Relaxed structures: P4mm BaTiO3(210) on I-42d AgGaTe2(110)

3 cells of BaTiO3(210) on 2 of AgGaTe2(110), with [1-20] along [1-10]; the film is strained by +0.5% and −0.4% in the plane and +0.5% along its normal. The learned potential PET-MAD placed the film on the substrate, for up to three pairs of terminations. DFT then relaxed up to 6 Å on each side of the interface, with the rest of the substrate held and the rest of the film rigid, and the same atoms of each slab alone.

The strained slab of P4mm BaTiO3(210) alone (33 Ba, 99 O and 33 Ti atoms), relaxed in r2SCAN+rVV10:
165
Lattice="5.319 7.1821 0 -9.6979 7.1821 0 0 0 32" pbc="T T F"
O 2.51 3.545 6.518
O -0.721 5.939 6.518
O -3.953 8.332 6.518
Ti 0.567 4.626 6.948
Ti -2.666 7.02 6.948
Ti -5.899 9.415 6.948
O 3.282 8.196 6.952
O 0.05 10.59 6.952
O -3.183 12.984 6.952
Ba 3.978 5.774 7.612
Ba 0.746 8.168 7.611
Ba -2.487 10.562 7.611
O -0.305 3.322 7.692
O -3.538 5.716 7.692
O -6.771 8.111 7.691
Ti -1.53 1.82 8.4
Ti -4.763 4.213 8.4
O 1.296 5.441 8.363
Ti -7.995 6.607 8.4
O -1.937 7.835 8.362
O -5.17 10.229 8.361
O 0.245 0.615 8.632
O -2.987 3.009 8.632
O -6.22 5.403 8.632
Ba 1.744 2.776 9.531
Ba -1.489 5.17 9.531
Ba -4.722 7.564 9.531
O 2.865 7.559 9.503
O -0.368 9.953 9.503
O -3.6 12.347 9.503
O 3.474 4.942 10.3
O 0.241 7.336 10.3
O -2.992 9.73 10.3
O -0.81 2.621 10.424
O -4.042 5.015 10.424
Ti 1.741 6.268 10.436
O -7.275 7.409 10.424
Ti -1.492 8.662 10.436
Ti -4.724 11.056 10.437
O 0.807 4.79 11.178
O -2.426 7.184 11.178
Ba 4.993 7.178 11.226
O -5.658 9.578 11.178
Ba 1.76 9.572 11.226
Ba -1.472 11.966 11.226
Ti -0.478 3.276 12.121
Ti -3.71 5.67 12.121
Ti -6.943 8.065 12.121
O 1.352 2.083 12.16
O -1.881 4.477 12.16
O -5.114 6.871 12.16
O 2.362 6.903 12.188
O -0.871 9.297 12.188
O -4.103 11.691 12.188
O -1.352 1.887 13.041
O -4.585 4.281 13.041
Ba 2.822 4.25 13.035
Ba -0.411 6.645 13.035
O -7.817 6.675 13.041
Ba -3.643 9.039 13.035
O 4.543 6.392 13.947
Ti 2.714 7.586 13.909
O 1.31 8.786 13.947
Ti -0.519 9.98 13.909
O -1.922 11.18 13.947
Ti -3.752 12.374 13.909
O 0.234 4.03 13.976
O -2.998 6.424 13.976
O -6.231 8.818 13.976
Ba 0.694 1.378 14.823
Ba -2.538 3.772 14.823
Ba -5.771 6.166 14.823
O 1.839 6.196 14.829
O -1.393 8.59 14.829
O -4.626 10.984 14.829
O 2.415 3.519 15.735
Ti 0.586 4.713 15.696
O -0.817 5.913 15.735
Ti -2.647 7.107 15.696
O -4.05 8.307 15.735
Ti -5.879 9.501 15.696
O 3.426 8.339 15.764
O 0.193 10.733 15.764
O -3.04 13.127 15.764
O -0.288 3.324 16.616
O -3.521 5.718 16.616
Ba 3.886 5.687 16.61
O -6.753 8.112 16.616
Ba 0.653 8.081 16.61
Ba -2.579 10.475 16.61
O 0.288 0.646 17.522
Ti -1.541 1.84 17.484
O -2.945 3.04 17.522
Ti -4.774 4.234 17.484
O -6.177 5.434 17.522
Ti -8.007 6.628 17.484
O 1.298 5.466 17.551
O -1.935 7.861 17.551
O -5.167 10.255 17.551
Ba 1.758 2.814 18.398
Ba -1.474 5.208 18.398
Ba -4.707 7.602 18.398
O 2.903 7.633 18.404
O -0.329 10.027 18.404
O -3.562 12.421 18.404
O -0.83 2.594 19.339
O -4.062 4.988 19.339
O 3.479 4.955 19.31
Ti 1.65 6.149 19.271
O 0.247 7.349 19.31
O -7.295 7.382 19.339
Ti -1.583 8.543 19.271
O -2.986 9.743 19.31
Ti -4.815 10.937 19.271
O 0.776 4.76 20.192
Ba 4.95 7.123 20.186
O -2.457 7.154 20.192
O -5.69 9.548 20.192
Ba 1.717 9.517 20.186
Ba -1.516 11.911 20.186
O 1.335 2.069 21.109
Ti -0.485 3.28 21.076
O -1.898 4.463 21.109
Ti -3.717 5.674 21.076
O -5.13 6.857 21.109
O 2.356 6.886 21.092
Ti -6.95 8.068 21.076
O -0.877 9.28 21.092
O -4.109 11.674 21.092
Ba 2.869 4.295 21.931
Ba -0.364 6.689 21.931
Ba -3.596 9.083 21.931
O -1.347 1.884 21.995
O -4.58 4.278 21.995
O -7.812 6.672 21.995
O 0.233 4.037 22.834
O -3 6.431 22.834
O -6.232 8.825 22.834
O 4.528 6.412 22.87
Ti 2.825 7.658 22.884
O 1.296 8.806 22.87
Ti -0.407 10.052 22.884
O -1.937 11.2 22.87
Ti -3.64 12.446 22.884
O 1.874 6.234 23.86
O -1.358 8.627 23.86
O -4.591 11.022 23.86
Ba 0.713 1.391 24.02
Ba -2.519 3.785 24.02
Ba -5.752 6.179 24.02
Ti 0.623 4.67 24.496
Ti -2.609 7.064 24.496
Ti -5.842 9.458 24.496
O 3.351 8.235 24.616
O 0.118 10.629 24.616
O -3.115 13.023 24.616
O 2.515 3.708 24.697
O -0.718 6.101 24.697
O -3.951 8.496 24.697
Ba 4.001 5.779 25.334
Ba 0.769 8.173 25.334
Ba -2.464 10.567 25.334
O -0.175 3.479 25.46
O -3.407 5.873 25.46
O -6.64 8.267 25.46

The interface (20 Ag, 33 Ba, 20 Ga, 99 O, 40 Te and 33 Ti atoms), relaxed in r2SCAN+rVV10:
245
Lattice="5.319 7.1821 0 -9.6979 7.1821 0 0 0 56" pbc="T T F"
Te -1.161 6.201 6.979
Te -3.351 13.383 6.979
Te -3.732 2.854 7.589
Te -5.922 10.036 7.589
Ga -1.444 3.987 8.126
Ga -3.633 11.169 8.126
Ag -6.53 7.337 8.202
Ag 0.978 7.337 8.202
Ag -1.96 6.928 9.533
Ag -4.149 14.11 9.533
Te 0.125 2.63 9.7
Te -2.065 9.812 9.7
Ga 2.579 3.597 9.792
Ga 0.39 10.779 9.792
Te -4.708 6.217 9.9
Te 2.801 6.217 9.9
Te -5.873 9.812 11.924
Te 1.635 9.812 11.924
Ag -1.095 3.591 12.003
Ga -5.944 7.182 12.003
Ga 1.565 7.182 12.003
Ag -3.284 10.773 12.003
Te -8.439 6.348 12.082
Te -0.93 6.348 12.082
Ga 0 0 14.237
Ag -4.849 3.591 14.237
Ag 2.659 3.591 14.237
Te -4.684 6.348 14.158
Te 2.824 6.348 14.158
Ga -2.19 7.182 14.237
Te 0.07 2.63 14.316
Te -2.119 9.812 14.316
Te -1.024 6.221 16.392
Te -3.214 13.403 16.392
Ga -1.095 3.591 16.472
Ag -5.944 7.182 16.472
Ag 1.565 7.182 16.472
Ga -3.284 10.773 16.472
Te -3.59 2.757 16.551
Te -5.779 9.939 16.551
Te 0.165 2.757 18.627
Te -2.025 9.939 18.627
Ag 0 0 18.706
Ga -4.849 3.591 18.706
Ga 2.659 3.591 18.706
Ag -2.19 7.182 18.706
Te -4.778 6.221 18.785
Te 2.73 6.221 18.785
Ag -1.095 3.591 20.94
Ga -5.944 7.182 20.94
Ga 1.565 7.182 20.94
Te -5.873 9.812 20.861
Te 1.635 9.812 20.861
Ag -3.284 10.773 20.94
Te -8.439 6.348 21.019
Te -0.93 6.348 21.019
Te -4.598 6.317 23.053
Te 2.814 6.344 23.107
Ga -0.009 0.009 23.182
Ag 2.581 3.563 23.164
Ga -2.129 7.224 23.169
Te -2.013 9.841 23.171
Te -0.014 2.627 23.273
Ag -4.697 3.542 23.339
Ga -3.283 10.871 25.214
Te -0.962 6.158 25.296
Te -8.499 6.293 25.338
Ag -5.815 7.065 25.363
Te -5.737 9.911 25.431
Ga -1.207 3.497 25.469
Ag 1.706 7 25.608
Te 1.644 9.838 25.757
Ga 2.315 4.369 26.617
Ag -2.9 7.348 26.781
Te -2.196 10.022 27.428
Te 0.304 3.002 27.543
Te -5.111 6.272 27.882
Te 3.137 6.412 27.907
Ga 0.327 10.877 27.906
Ag -3.761 13.262 28.099
O 0.686 10.287 29.589
O -2.597 12.952 29.916
Ba -0.101 5.966 30.033
O -1.244 1.005 30.086
Ba -6.632 10.742 30.136
Ba -3.431 8.341 30.166
O -2.738 5.8 30.938
O 1.432 8.011 30.922
O -1.762 10.459 30.927
O 0.481 3.436 30.953
Ti 3.094 7.082 31.031
O -6.008 8.23 30.971
Ti -0.195 9.424 31.038
O -5.092 12.775 30.96
Ti -3.417 11.863 31.074
Ba -2.249 3.137 31.447
Ba -5.554 5.596 31.521
O -1.179 7.912 31.557
Ba -8.757 7.969 31.566
O -4.428 10.262 31.644
O 1.992 5.456 31.692
Ti 0.865 4.093 32.599
Ti -2.378 6.391 32.618
Ti -5.616 8.849 32.637
O 0.468 10.14 32.571
O -0.632 5.304 32.657
O -3.835 7.66 32.681
O 3.63 7.683 32.707
O -7.082 10.066 32.692
O -2.806 12.51 32.664
O -0.092 2.662 33.556
O -3.292 5.055 33.553
O -6.52 7.443 33.566
Ba 0.911 7.442 33.578
Ba -2.342 9.842 33.594
Ba -5.587 12.25 33.604
O -2.722 2.437 34.421
O -5.922 4.812 34.402
O -9.159 7.213 34.423
Ti -1.267 1.314 34.464
Ti -4.476 3.69 34.487
O 1.533 4.862 34.481
Ti -7.721 6.096 34.497
O -1.677 7.267 34.464
O -4.912 9.653 34.472
Ba -1.204 4.606 35.332
Ba -4.444 7.006 35.33
O 3.151 7.039 35.323
Ba -7.696 9.406 35.332
O -0.075 9.437 35.275
O -3.3 11.822 35.306
Ti 1.889 5.534 36.203
O 0.486 6.734 36.242
Ti -1.344 7.928 36.203
O -2.747 9.128 36.242
Ti -4.576 10.322 36.203
O -5.98 11.522 36.242
O -0.591 1.978 36.271
O -3.823 4.372 36.271
O -7.056 6.766 36.271
O 1.015 4.144 37.123
O -2.218 6.538 37.123
O -5.451 8.932 37.123
Ba 1.956 8.902 37.117
Ba -1.277 11.296 37.117
Ba -4.509 13.69 37.117
Ti -0.239 2.661 37.991
O -1.642 3.861 38.029
Ti -3.471 5.055 37.991
O -4.875 6.255 38.029
Ti -6.704 7.449 37.991
O -8.107 8.649 38.029
O 2.601 6.287 38.058
O -0.632 8.681 38.058
O -3.864 11.075 38.058
O -1.113 1.272 38.911
O -4.346 3.666 38.911
Ba -0.172 6.029 38.905
O -7.578 6.06 38.911
Ba -3.404 8.423 38.905
Ba -6.637 10.817 38.905
O 0.473 3.414 39.846
O -2.759 5.809 39.846
Ti 2.953 6.97 39.778
O -5.992 8.203 39.846
O 1.549 8.17 39.817
Ti -0.28 9.364 39.778
O -1.683 10.564 39.817
Ti -3.513 11.758 39.778
O -4.916 12.958 39.817
Ba -2.299 3.156 40.692
Ba -5.532 5.55 40.692
O 2.078 5.581 40.699
Ba -8.764 7.944 40.692
O -1.154 7.975 40.699
O -4.387 10.369 40.699
Ti 0.825 4.097 41.566
O -0.578 5.297 41.605
Ti -2.408 6.491 41.566
O -3.811 7.692 41.605
O 3.665 7.724 41.633
Ti -5.64 8.885 41.566
O -7.044 10.085 41.605
O 0.432 10.118 41.633
O -2.801 12.512 41.633
O -0.049 2.708 42.486
O -3.282 5.102 42.486
O -6.514 7.496 42.486
Ba 0.892 7.465 42.48
Ba -2.34 9.859 42.48
Ba -5.573 12.254 42.48
Ti -1.303 1.224 43.354
O -2.706 2.425 43.392
Ti -4.535 3.618 43.354
O -5.938 4.819 43.392
O 1.537 4.851 43.421
Ti -7.768 6.013 43.354
O -9.171 7.213 43.392
O -1.696 7.245 43.421
O -4.928 9.639 43.421
Ba -1.261 4.544 44.31
Ba -4.494 6.938 44.31
O 3.108 6.964 44.283
Ba -7.727 9.332 44.31
O -0.124 9.357 44.283
O -3.357 11.752 44.283
O -0.632 1.903 45.09
O -3.865 4.297 45.09
Ti 1.9 5.523 45.099
O -7.097 6.691 45.09
Ti -1.333 7.917 45.099
Ti -4.565 10.311 45.099
O 0.494 6.741 45.244
O -2.739 9.135 45.244
O -5.972 11.529 45.244
O 1.034 4.148 46.032
O -2.199 6.542 46.032
O -5.431 8.936 46.032
Ba 2.043 9.004 45.994
Ba -1.189 11.398 45.994
Ba -4.422 13.792 45.994
O -1.642 3.869 46.905
O -4.874 6.263 46.905
O -8.107 8.657 46.905
Ti -0.118 2.801 47.117
Ti -3.35 5.195 47.117
Ti -6.583 7.589 47.117
O 2.603 6.255 47.205
O -0.63 8.649 47.205
O -3.862 11.043 47.205
O -1.158 1.224 47.848
O -4.39 3.618 47.848
O -7.623 6.012 47.848
Ba -0.179 5.973 47.932
Ba -3.411 8.367 47.932
Ba -6.644 10.761 47.932
O 0.539 3.529 48.558
O -2.693 5.923 48.558
Ti 3.173 7.187 48.6
O -5.926 8.317 48.558
Ti -0.06 9.581 48.6
Ti -3.292 11.975 48.6
O 1.536 8.055 49.037
O -1.697 10.449 49.037
O -4.929 12.843 49.037

The strained slab of P4mm BaTiO3(210) alone (33 Ba, 99 O and 33 Ti atoms), relaxed in r2SCAN+rVV10:
165
Lattice="5.319 7.1821 0 -9.6979 7.1821 0 0 0 33.6" pbc="T T F"
O -1.322 0.993 7.281
O -4.555 3.388 7.281
O -7.788 5.781 7.281
Ba -0.134 6.015 7.463
Ba -3.367 8.409 7.463
Ba -6.599 10.803 7.463
O 0.493 3.466 8.166
O -2.74 5.86 8.166
O 1.379 8.013 8.169
O -5.972 8.254 8.166
O -1.854 10.407 8.169
O -5.087 12.801 8.169
Ti 3.129 7.098 8.319
Ti -0.104 9.492 8.319
Ti -3.336 11.886 8.319
Ba -2.275 3.163 8.754
Ba -5.508 5.557 8.754
Ba -8.741 7.951 8.754
O 2.003 5.483 8.897
O -1.23 7.877 8.897
O -4.462 10.271 8.897
Ti 0.872 4.051 9.868
O -0.628 5.298 9.913
Ti -2.361 6.445 9.868
O -3.861 7.692 9.913
Ti -5.593 8.839 9.868
O -7.093 10.086 9.913
O 3.658 7.718 9.962
O 0.425 10.113 9.962
O -2.808 12.507 9.962
O -0.063 2.682 10.803
O -3.296 5.076 10.803
O -6.529 7.47 10.803
Ba 0.904 7.462 10.857
Ba -2.329 9.856 10.857
Ba -5.561 12.25 10.857
O -2.694 2.443 11.691
O -5.926 4.837 11.691
O 1.547 4.879 11.728
O -9.159 7.231 11.691
O -1.686 7.273 11.728
O -4.918 9.667 11.728
Ti -1.253 1.313 11.751
Ti -4.486 3.708 11.751
Ti -7.719 6.102 11.751
Ba -1.21 4.623 12.589
Ba -4.442 7.018 12.589
O 3.162 7.051 12.58
Ba -7.675 9.412 12.589
O -0.07 9.445 12.58
O -3.303 11.839 12.58
O -0.583 1.992 13.534
O -3.815 4.386 13.534
Ti 1.897 5.548 13.466
O 0.493 6.748 13.505
O -7.048 6.78 13.534
Ti -1.336 7.942 13.466
O -2.739 9.142 13.505
Ti -4.568 10.336 13.466
O -5.972 11.536 13.505
O 1.022 4.159 14.387
O -2.21 6.553 14.387
O -5.443 8.947 14.387
Ba 1.964 8.916 14.38
Ba -1.269 11.31 14.38
Ba -4.501 13.704 14.38
Ti -0.231 2.675 15.254
O -1.634 3.875 15.292
Ti -3.463 5.069 15.254
O -4.867 6.269 15.292
O 2.609 6.302 15.321
Ti -6.696 7.463 15.254
O -8.099 8.663 15.292
O -0.624 8.695 15.321
O -3.857 11.09 15.321
O -1.105 1.286 16.174
O -4.338 3.68 16.174
Ba -0.164 6.043 16.168
O -7.57 6.074 16.174
Ba -3.396 8.437 16.168
Ba -6.629 10.831 16.168
Ti 2.961 6.984 17.042
Ti -0.272 9.378 17.042
Ti -3.505 11.772 17.042
O 0.481 3.429 17.109
O -2.751 5.823 17.109
O -5.984 8.217 17.109
O 1.557 8.184 17.08
O -1.675 10.579 17.08
O -4.908 12.973 17.08
Ba -2.291 3.17 17.956
Ba -5.524 5.564 17.956
O 2.086 5.595 17.962
Ba -8.757 7.958 17.956
O -1.146 7.989 17.962
O -4.379 10.383 17.962
Ti 0.833 4.112 18.829
Ti -2.4 6.506 18.829
Ti -5.632 8.899 18.829
O -0.57 5.312 18.868
O -3.803 7.706 18.868
O 3.673 7.738 18.897
O -7.036 10.1 18.868
O 0.44 10.132 18.897
O -2.793 12.526 18.897
O -0.041 2.722 19.75
O -3.274 5.116 19.75
O -6.507 7.51 19.75
Ba 0.9 7.48 19.743
Ba -2.333 9.874 19.743
Ba -5.565 12.268 19.743
Ti -1.295 1.239 20.617
Ti -4.527 3.633 20.617
Ti -7.76 6.027 20.617
O -2.698 2.439 20.655
O -5.931 4.833 20.655
O 1.545 4.865 20.684
O -9.163 7.227 20.655
O -1.688 7.259 20.684
O -4.92 9.653 20.684
O 3.116 6.978 21.547
O -0.116 9.372 21.547
O -3.349 11.766 21.547
Ba -1.253 4.558 21.573
Ba -4.486 6.952 21.573
Ba -7.719 9.346 21.573
O -0.624 1.917 22.353
O -3.857 4.311 22.353
Ti 1.908 5.537 22.362
O -7.089 6.705 22.353
Ti -1.325 7.931 22.362
Ti -4.558 10.325 22.362
O 0.502 6.755 22.508
O -2.731 9.149 22.508
O -5.964 11.543 22.508
O 1.042 4.162 23.295
O -2.191 6.556 23.295
O -5.423 8.95 23.295
Ba 2.051 9.018 23.257
Ba -1.181 11.412 23.257
Ba -4.414 13.806 23.257
O -1.634 3.883 24.168
O -4.866 6.277 24.168
O -8.099 8.671 24.168
Ti -0.11 2.815 24.38
Ti -3.342 5.209 24.38
Ti -6.575 7.603 24.38
O 2.611 6.269 24.468
O -0.622 8.663 24.468
O -3.854 11.057 24.468
O -1.15 1.238 25.112
O -4.382 3.632 25.112
O -7.615 6.026 25.112
Ba -0.171 5.987 25.195
Ba -3.404 8.381 25.195
Ba -6.636 10.775 25.195
O 0.547 3.543 25.821
O -2.685 5.937 25.821
O -5.918 8.331 25.821
Ti 3.181 7.201 25.863
Ti -0.052 9.595 25.863
Ti -3.284 11.989 25.863
O 1.544 8.069 26.3
O -1.689 10.463 26.3
O -4.922 12.857 26.3
